Relaxed structures: Cs2SnBr4I2

One point defect at a time was put into Cs2SnBr4I2: Br vacancy; I-on-Br antisite; Sn vacancy. The perfect cell has 36 atoms. Its lattice was held, and the atoms relaxed.

A neutral Br vacancy in Cs2SnBr4I2 (I4/mmm), 36-atom cell, relaxed in r2SCAN:
{"group": "Imm2", "cell": {"a": 11.432, "b": 22.098, "c": 11.432}, "sites": [["Br", "2a", 0, 0, 0.7444], ["Br", "2b", 0, 0.5, 0.2678], ["Br", "2b", 0, 0.5, 0.7312], ["Br", "4c", 0.2319, 0.5, 0.5002], ["Br", "4c", 0.2369, 0, 0.4875], ["Br", "4d", 0, 0.2444, 0.77], ["Br", "4d", 0, 0.2515, 0.2351], ["Br", "8e", 0.2325, 0.2492, 0.0012], ["Cs", "8e", 0.2399, 0.3691, 0.7501], ["Cs", "8e", 0.2499, 0.3756, 0.248], ["I", "4d", 0, 0.1189, 0.0105], ["I", "4d", 0, 0.1308, 0.4854], ["I", "4d", 0, 0.3708, 0.4981], ["I", "4d", 0, 0.378, 0.9985], ["Sn", "2a", 0, 0, 0.5169], ["Sn", "2b", 0, 0.5, 0.4999], ["Sn", "4d", 0, 0.2487, 0.0035]]}

A neutral Br vacancy in Cs2SnBr4I2 (I4/mmm), 36-atom cell, relaxed in PBEsol:
{"group": "Imm2", "cell": {"a": 11.233, "b": 21.616, "c": 11.233}, "sites": [["Br", "2a", 0, 0, 0.7504], ["Br", "2b", 0, 0.5, 0.264], ["Br", "2b", 0, 0.5, 0.7347], ["Br", "4c", 0.2355, 0.5, 0.5001], ["Br", "4c", 0.2385, 0, 0.4874], ["Br", "4d", 0, 0.2441, 0.7656], ["Br", "4d", 0, 0.2517, 0.2389], ["Br", "8e", 0.2365, 0.25, 0.0007], ["Cs", "8e", 0.2393, 0.3686, 0.749], ["Cs", "8e", 0.249, 0.375, 0.2489], ["I", "4d", 0, 0.117, 0.0102], ["I", "4d", 0, 0.132, 0.4846], ["I", "4d", 0, 0.3685, 0.4977], ["I", "4d", 0, 0.3808, 0.9983], ["Sn", "2a", 0, 0, 0.5199], ["Sn", "2b", 0, 0.5, 0.4997], ["Sn", "4d", 0, 0.2491, 0.003]]}

A neutral I-on-Br antisite in Cs2SnBr4I2 (I4/mmm), 36-atom cell, relaxed in r2SCAN:
{"group": "Imm2", "cell": {"a": 11.432, "b": 22.098, "c": 11.432}, "sites": [["Br", "2a", 0, 0, 0.7361], ["Br", "2b", 0, 0.5, 0.268], ["Br", "2b", 0, 0.5, 0.7307], ["Br", "4c", 0.2313, 0.5, 0.4992], ["Br", "4c", 0.232, 0, 0.5059], ["Br", "4d", 0, 0.2499, 0.2308], ["Br", "4d", 0, 0.2518, 0.7676], ["Br", "8e", 0.2316, 0.2509, 0.9995], ["Cs", "8e", 0.2475, 0.3726, 0.7499], ["Cs", "8e", 0.2492, 0.3751, 0.2502], ["I", "2a", 0, 0, 0.2552], ["I", "4d", 0, 0.1226, 0.9961], ["I", "4d", 0, 0.1294, 0.5047], ["I", "4d", 0, 0.371, 0.4991], ["I", "4d", 0, 0.3798, 0.0008], ["Sn", "2a", 0, 0, 0.5055], ["Sn", "2b", 0, 0.5, 0.4994], ["Sn", "4d", 0, 0.2511, 0.9992]]}

A neutral I-on-Br antisite in Cs2SnBr4I2 (I4/mmm), 36-atom cell, relaxed in PBEsol:
{"group": "Imm2", "cell": {"a": 11.233, "b": 21.616, "c": 11.233}, "sites": [["Br", "2a", 0, 0, 0.7391], ["Br", "2b", 0, 0.5, 0.2648], ["Br", "2b", 0, 0.5, 0.7344], ["Br", "4c", 0.2347, 0.5, 0.4997], ["Br", "4c", 0.2354, 0, 0.5053], ["Br", "4d", 0, 0.2499, 0.2342], ["Br", "4d", 0, 0.2518, 0.7642], ["Br", "8e", 0.235, 0.2509, 0.9995], ["Cs", "8e", 0.2475, 0.3728, 0.7499], ["Cs", "8e", 0.2493, 0.375, 0.2501], ["I", "2a", 0, 0, 0.2518], ["I", "4d", 0, 0.1203, 0.9963], ["I", "4d", 0, 0.1316, 0.5043], ["I", "4d", 0, 0.3688, 0.4991], ["I", "4d", 0, 0.3821, 0.0009], ["Sn", "2a", 0, 0, 0.5052], ["Sn", "2b", 0, 0.5, 0.4996], ["Sn", "4d", 0, 0.2511, 0.9992]]}

A neutral Sn vacancy in Cs2SnBr4I2 (I4/mmm), 36-atom cell, relaxed in r2SCAN:
{"group": "I4mm", "cell": {"a": 11.432, "c": 22.098}, "sites": [["Br", "8d", 0, 0.2317, 0.7461], ["Br", "8d", 0, 0.2359, 0.2335], ["Br", "8d", 0, 0.2661, 0.9998], ["Br", "8d", 0, 0.2708, 0.4968], ["Cs", "8c", 0.2433, 0.2433, 0.618], ["Cs", "8c", 0.2433, 0.2433, 0.3732], ["I", "2a", 0, 0, 0.2317], ["I", "2a", 0, 0, 0.4009], ["I", "2a", 0, 0, 0.6172], ["I", "2a", 0, 0, 0.8754], ["I", "4b", 0, 0.5, 0.1285], ["I", "4b", 0, 0.5, 0.3688], ["Sn", "2a", 0, 0, 0.7472], ["Sn", "4b", 0, 0.5, 0.499]]}

A neutral Sn vacancy in Cs2SnBr4I2 (I4/mmm), 36-atom cell, relaxed in PBEsol:
{"group": "I4mm", "cell": {"a": 11.233, "c": 21.616}, "sites": [["Br", "8d", 0, 0.2352, 0.7454], ["Br", "8d", 0, 0.2391, 0.2352], ["Br", "8d", 0, 0.2622, 0.9997], ["Br", "8d", 0, 0.2673, 0.4947], ["Cs", "8c", 0.2432, 0.2432, 0.6179], ["Cs", "8c", 0.246, 0.246, 0.3732], ["I", "2a", 0, 0, 0.2348], ["I", "2a", 0, 0, 0.4069], ["I", "2a", 0, 0, 0.6142], ["I", "2a", 0, 0, 0.877], ["I", "4b", 0, 0.5, 0.1309], ["I", "4b", 0, 0.5, 0.3658], ["Sn", "2a", 0, 0, 0.7464], ["Sn", "4b", 0, 0.5, 0.4986]]}
